Relaxed structures from a DFT study of 2,2,6,6-tetramethyl-3,5-heptanedione (enol) adsorbed on bare Cu2O(111)

They can include metastable forms and reference structures, such as a clean host or a free molecule. Learned potentials proposed many of the starting structures, and made any amorphous part.

A slab (C11Cu64H20O34), relaxed in r2SCAN+rVV10 with the first 48 atoms held:
129
Lattice="11.9648 0 0 -5.9824 10.3618 0 0 0 33" pbc="T T F"
O 3.5 1.739 5
O 9.482 1.739 5
O 0.509 6.92 5
O 6.491 6.92 5
Cu -1.04 2.603 5.627
Cu 4.942 2.603 5.627
Cu -4.031 7.784 5.627
Cu 1.951 7.784 5.627
Cu 3.378 0.077 5.687
Cu 9.361 0.077 5.687
Cu 2.124 2.662 5.716
Cu 8.107 2.662 5.716
Cu 0.387 5.258 5.687
Cu 6.369 5.258 5.687
Cu -0.867 7.843 5.716
Cu 5.116 7.843 5.716
O 0.505 3.472 6.111
O 6.487 3.472 6.111
O -2.486 8.653 6.111
O 3.496 8.653 6.111
Cu -2.011 4.684 6.224
Cu 3.971 4.684 6.224
Cu -5.002 9.865 6.224
Cu 0.98 9.865 6.224
O -0.15 0.395 7.472
O 5.833 0.395 7.472
O -3.141 5.576 7.472
O 2.841 5.576 7.472
Cu 0.05 3.676 7.914
Cu 6.032 3.676 7.914
Cu -2.941 8.857 7.914
Cu 3.041 8.857 7.914
Cu 1.334 1.229 8.211
Cu 4.325 1.218 8.158
Cu 7.316 1.229 8.211
Cu 10.307 1.218 8.158
Cu -1.658 6.41 8.211
Cu 1.334 6.399 8.158
Cu 4.325 6.41 8.211
Cu 7.316 6.399 8.158
Cu 2.772 3.872 8.253
Cu 8.754 3.872 8.253
Cu -0.219 9.053 8.253
Cu 5.763 9.053 8.253
O 2.842 2.11 8.836
O 8.824 2.11 8.836
O -0.149 7.291 8.836
O 5.833 7.291 8.836
O -0.376 3.82 9.722
O -3.393 9.202 9.694
O 5.816 3.8 9.76
O 2.826 8.961 9.754
Cu 1.212 4.637 10.255
Cu 7.277 4.814 10.304
Cu -1.768 9.899 10.273
Cu 5.825 2.051 10.369
Cu 4.305 4.624 10.429
Cu -1.801 4.816 10.372
Cu 2.85 7.207 10.357
Cu -3.36 7.506 10.437
Cu 1.324 9.807 10.425
Cu -0.374 2.135 10.515
Cu -4.872 10.007 10.502
Cu 4.231 9.869 10.569
Cu 8.682 1.933 10.658
Cu 2.633 2.281 10.656
Cu 5.731 7.194 10.665
Cu -0.411 7.442 10.657
O 5.775 0.301 10.978
O 2.752 5.451 10.953
O -3.243 5.77 11.041
O 11.613 0.463 11.339
Cu 1.614 5.937 12.382
Cu 4.7 0.763 12.456
O 8.551 1.816 12.502
O 2.344 2.608 12.462
O 5.686 7.064 12.504
O -0.753 7.679 12.474
Cu 8.216 4.829 12.605
Cu 0.728 3.52 12.669
Cu 7.078 8.279 12.703
Cu 8.612 0.006 12.821
Cu 9.89 3.04 12.842
Cu 4.016 7.833 12.765
Cu -2.218 8.736 12.836
Cu 2.339 0.816 12.905
Cu 4.069 3.078 12.89
Cu 5.768 5.27 12.9
Cu -0.763 5.882 12.894
Cu 0.962 8.182 12.902
Cu 7.037 2.747 12.976
Cu -0.354 0.962 13.135
O -0.806 4.17 13.448
O 2.585 8.682 13.471
O -3.742 9.473 13.466
O 5.615 3.623 13.638
H 5.649 9.052 14.542
O -0.167 1.512 14.94
H 3.543 4.828 14.86
H 0.28 3.276 15.112
H 4.301 9.82 15.391
O 1.015 3.822 15.484
C 5.223 9.256 15.532
H -3.947 8.989 15.68
C 0.59 0.988 15.829
H 4.597 2.659 15.859
C 3.295 5.108 15.887
H 2.446 5.791 15.86
H 4.966 8.294 15.979
C 1.867 3.076 16.149
H 4.157 5.635 16.301
C 1.674 1.726 16.358
C -5.734 9.986 16.411
C -4.489 9.115 16.618
C 3.012 3.865 16.743
C 4.284 3.019 16.842
H 2.37 1.217 17.005
H 7.161 8.133 16.978
H 5.091 3.638 17.238
H -3.813 9.532 17.366
H 4.165 2.167 17.513
H 10.668 0.542 17.662
C 5.574 10.28 17.778
C 2.566 4.309 18.15
H 1.655 4.907 18.1
H 5.272 9.335 18.234
H 0.286 0.423 18.453
H 3.354 4.918 18.6
H 2.385 3.448 18.796

A slab (C11Cu64H20O34), relaxed in r2SCAN+rVV10 with the first 48 atoms held:
129
Lattice="11.9648 0 0 -5.9824 10.3618 0 0 0 33" pbc="T T F"
O 3.5 1.739 5
O 9.482 1.739 5
O 0.509 6.92 5
O 6.491 6.92 5
Cu -1.04 2.603 5.627
Cu 4.942 2.603 5.627
Cu -4.031 7.784 5.627
Cu 1.951 7.784 5.627
Cu 3.378 0.077 5.687
Cu 9.361 0.077 5.687
Cu 2.124 2.662 5.716
Cu 8.107 2.662 5.716
Cu 0.387 5.258 5.687
Cu 6.369 5.258 5.687
Cu -0.867 7.843 5.716
Cu 5.116 7.843 5.716
O 0.505 3.472 6.111
O 6.487 3.472 6.111
O -2.486 8.653 6.111
O 3.496 8.653 6.111
Cu -2.011 4.684 6.224
Cu 3.971 4.684 6.224
Cu -5.002 9.865 6.224
Cu 0.98 9.865 6.224
O -0.15 0.395 7.472
O 5.833 0.395 7.472
O -3.141 5.576 7.472
O 2.841 5.576 7.472
Cu 0.05 3.676 7.914
Cu 6.032 3.676 7.914
Cu -2.941 8.857 7.914
Cu 3.041 8.857 7.914
Cu 1.334 1.229 8.211
Cu 4.325 1.218 8.158
Cu 7.316 1.229 8.211
Cu 10.307 1.218 8.158
Cu -1.658 6.41 8.211
Cu 1.334 6.399 8.158
Cu 4.325 6.41 8.211
Cu 7.316 6.399 8.158
Cu 2.772 3.872 8.253
Cu 8.754 3.872 8.253
Cu -0.219 9.053 8.253
Cu 5.763 9.053 8.253
O 2.842 2.11 8.836
O 8.824 2.11 8.836
O -0.149 7.291 8.836
O 5.833 7.291 8.836
O 5.793 3.808 9.749
O -0.391 4 9.697
O -3.351 8.999 9.727
O 2.789 9.002 9.755
Cu -1.759 9.823 10.238
Cu 1.225 4.718 10.275
Cu 4.275 9.982 10.304
Cu 5.82 2.058 10.361
Cu -0.353 2.298 10.419
Cu 4.281 4.656 10.411
Cu 2.806 7.256 10.371
Cu 1.281 9.83 10.436
Cu -4.787 9.979 10.379
Cu 7.235 4.717 10.506
Cu -1.862 4.823 10.49
Cu -3.372 7.329 10.542
Cu 8.754 2.014 10.666
Cu 2.544 2.259 10.652
Cu 5.678 7.203 10.659
Cu -0.413 7.454 10.654
O 5.728 0.317 10.988
O -0.254 0.567 11.036
O 2.76 5.514 11.001
O 8.644 5.641 11.316
Cu 4.477 0.728 12.344
Cu 1.6 5.981 12.424
O 8.707 1.896 12.508
O 2.184 2.531 12.464
O 5.504 7.126 12.495
O -0.782 7.78 12.451
Cu 5.58 5.285 12.64
Cu 5.145 10.109 12.643
Cu 7.096 2.767 12.733
Cu 3.921 3.03 12.8
Cu -2.331 8.737 12.8
Cu 8.687 0.108 12.939
Cu 2.16 0.75 12.94
Cu 9.994 3.165 12.87
Cu 0.707 3.564 12.857
Cu -0.741 5.994 12.922
Cu 0.934 8.29 12.891
Cu 6.848 8.325 12.884
Cu 3.959 8.017 12.956
Cu 8.181 5.277 13.095
O 5.569 3.571 13.305
O -3.843 9.418 13.543
O -0.769 4.32 13.573
O 2.49 8.814 13.631
H 2.52 6.118 14.583
H -2.393 7.24 14.697
H 5.433 4.028 14.827
O 7.488 5.161 14.844
H 2.383 4.468 15.237
C 2.356 5.527 15.497
H -2.044 5.674 15.456
O 4.816 4.252 15.599
C 7.197 6.092 15.654
C -2.328 6.708 15.654
H -4.158 8.839 15.779
H 1.359 5.77 15.868
C 4.781 5.506 15.986
C 5.848 6.377 16.006
H 3.467 7.996 16.035
H -1.533 7.182 16.235
C -3.649 6.812 16.407
H 5.669 7.325 16.486
C 3.419 5.878 16.554
C -3.963 8.284 16.699
C 3.294 7.358 16.906
H -3.096 8.737 17.185
H 2.278 7.553 17.256
H -4.809 8.399 17.379
H 3.243 3.958 17.573
H 8.673 4.987 17.559
C 8.445 6.04 17.739
H 3.977 7.648 17.707
C 3.179 5.02 17.808
H 2.185 5.23 18.206
H 7.525 6.103 18.322
H -2.707 6.475 18.325
H 3.914 5.252 18.582

The free adsorbate (C11H20O2), relaxed in r2SCAN+rVV10:
33
C11H20O2
C 0.668 2.637 1.417
C 0.391 2.551 -0.091
C 1.271 3.553 -0.832
C -1.089 2.863 -0.362
C 0.684 1.135 -0.585
O 1.495 0.967 -1.524
C 0.019 0.022 0.021
C 0.261 -1.251 -0.435
O 1.105 -1.458 -1.424
C -0.38 -2.511 0.1
C -1.179 -3.157 -1.045
C -1.31 -2.231 1.277
C 0.739 -3.467 0.544
H 0.024 1.97 1.991
H 0.487 3.658 1.762
H 1.706 2.383 1.639
H 1.094 3.513 -1.906
H 2.328 3.347 -0.665
H 1.052 4.563 -0.479
H -1.752 2.183 0.173
H -1.313 2.791 -1.428
H -1.313 3.882 -0.036
H -0.676 0.18 0.828
H 1.442 -0.517 -1.674
H -0.532 -3.377 -1.893
H -1.627 -4.089 -0.696
H -1.98 -2.496 -1.382
H -1.737 -3.171 1.628
H -0.775 -1.774 2.111
H -2.135 -1.576 0.992
H 0.299 -4.399 0.906
H 1.327 -3.03 1.353
H 1.408 -3.695 -0.284
